Relaxed surfaces of MgZrSb (I4/mmm)

Miller indices refer to the conventional cell with roughly a = 4.4 Å, c = 14.8 Å. A slab's termination, or an adsorbate's site, needn't be the most stable one. Unless it was free, the lattice is the bulk crystal's, which may come from another functional.

A (001) slab (4 Mg, 4 Sb and 4 Zr atoms), relaxed in r2SCAN:
12
Lattice="4.3639 0 0 0 4.3639 0 0 0 27.1705" pbc="T T F"
Mg 0 0 7.609
Sb 2.182 2.182 7.658
Zr 2.182 0 9.882
Zr 0 2.182 9.882
Sb 2.182 2.182 12.014
Mg 0 0 12.267
Mg 2.182 2.182 14.903
Sb 0 0 15.157
Zr 2.182 0 17.288
Zr 0 2.182 17.288
Sb 0 0 19.512
Mg 2.182 2.182 19.562
